Relaxed structures: I41md TaP(001) on Fm-3m TbN(100)

1 cell of TaP(001) on 1 of TbN(100), with [100] along [011]; the film is strained by +4.8% and +4.8% in the plane and −3.4% along its normal. The learned potential PET-MAD placed the film on the substrate, for up to three pairs of terminations. DFT then relaxed up to 6 Å on each side of the interface, with the rest of the substrate held and the rest of the film rigid, and the same atoms of each slab alone.

The interface (9 N, 5 P, 5 Ta and 9 Tb atoms), relaxed in r2SCAN+rVV10:
28
Lattice="3.4758 0 0 0 3.4758 0 0 0 48" pbc="T T F"
Tb 0 3.474 7.348
N 1.733 1.734 7.381
Tb 1.742 1.739 9.72
N 3.47 3.474 9.704
Tb 0 0 12.164
N 1.738 1.738 12.164
N 0 0 14.621
Tb 1.738 1.738 14.621
Tb 0 0 17.079
N 1.738 1.738 17.079
N 0 0 19.537
Tb 1.738 1.738 19.537
Tb 0 0 21.995
N 1.738 1.738 21.995
Tb 1.739 1.738 24.425
N 0 0 24.451
Tb 0.001 3.475 26.844
N 1.739 1.737 26.899
Ta 1.739 1.738 28.983
P 0.001 3.475 29.749
Ta 0.002 1.737 31.661
P 1.74 3.475 32.535
Ta 0.002 3.475 34.395
P 1.741 1.737 35.277
Ta 1.749 3.473 37.121
P 0.01 1.734 38.023
Ta 1.75 1.728 39.945
P 0.009 3.466 40.766

The strained slab of I41md TaP(001) alone (5 P and 5 Ta atoms), relaxed in r2SCAN+rVV10:
10
Lattice="3.4758 0 0 0 3.4758 0 0 0 25.6" pbc="T T F"
Ta 1.74 1.736 6.993
P 0.003 3.473 7.39
Ta 0.009 1.734 9.373
P 1.745 3.471 10.307
Ta 0.008 3.471 12.163
P 1.747 1.733 13.045
Ta 1.754 3.469 14.889
P 0.016 1.73 15.791
Ta 1.756 1.724 17.713
P 0.015 3.462 18.534
